Relaxed crystal structures

Na2Si2O5 (I-4c2), relaxed in r2SCAN:
{"group": "I-4c2", "cell": {"a": 15.221, "c": 4.918}, "sites": [["Na", "16i", 0.1726, 0.0851, 0.5115], ["Si", "16i", 0.2975, 0.0575, 0.0584], ["O", "16i", 0.322, 0.0278, 0.3697], ["O", "16i", 0.1947, 0.076, 0.0219], ["O", "8h", 0.1431, 0.6431, 0]]}

K4Si5O12 (I-4), relaxed in r2SCAN:
{"group": "I-4", "cell": {"a": 10.491, "c": 6.213}, "sites": [["K", "8g", 0.3532, 0.0767, 0.98], ["Si", "2a", 0, 0, 0], ["Si", "8g", 0.1809, 0.0444, 0.3902], ["O", "8g", 0.1288, 0.0053, 0.1452], ["O", "8g", 0.082, 0.1578, 0.4602], ["O", "8g", 0.3251, 0.0833, 0.402]]}

Ag4Si5O12 (I-4), relaxed in r2SCAN:
{"group": "I-4", "cell": {"a": 12.331, "c": 6.357}, "sites": [["Ag", "8g", 0.3792, 0.8848, 0.2503], ["Si", "2a", 0, 0, 0], ["Si", "8g", 0.1515, 0.0067, 0.3813], ["O", "8g", 0.1048, 0.0248, 0.1447], ["O", "8g", 0.1081, 0.1049, 0.5301], ["O", "8g", 0.2813, 0.0053, 0.3808]]}

Na2Si2O5 (Aem2), relaxed in r2SCAN:
{"group": "Aem2", "cell": {"a": 6.673, "b": 15.263, "c": 4.987}, "sites": [["Na", "8d", 0.3439, 0.0692, 0.405], ["Si", "8d", 0.1405, 0.1489, 0.9272], ["O", "8d", 0.0581, 0.1356, 0.2361], ["O", "8d", 0.3153, 0.0813, 0.8728], ["O", "4c", 0.2146, 0.25, 0.8929]]}

Li2Si2O5 (Pbcm), relaxed in r2SCAN:
{"group": "Pbcm", "cell": {"a": 5.959, "b": 4.838, "c": 14.497}, "sites": [["Li", "8e", 0.3554, 0.5594, 0.0599], ["Si", "8e", 0.1491, 0.0561, 0.1427], ["O", "8e", 0.0893, 0.3858, 0.1258], ["O", "8e", 0.3377, 0.9566, 0.0741], ["O", "4d", 0.2182, 1.0134, 0.25]]}

Ag2Si2O5 (Pbcm), relaxed in r2SCAN:
{"group": "Pbcm", "cell": {"a": 6.829, "b": 4.984, "c": 15.924}, "sites": [["Ag", "8e", 0.3508, 0.4679, 0.0609], ["Si", "8e", 0.1348, -0.0082, 0.1532], ["O", "8e", 0.0591, 0.3014, 0.1388], ["O", "8e", 0.3055, 0.9288, 0.0885], ["O", "4d", 0.2042, -0.0437, 0.25]]}
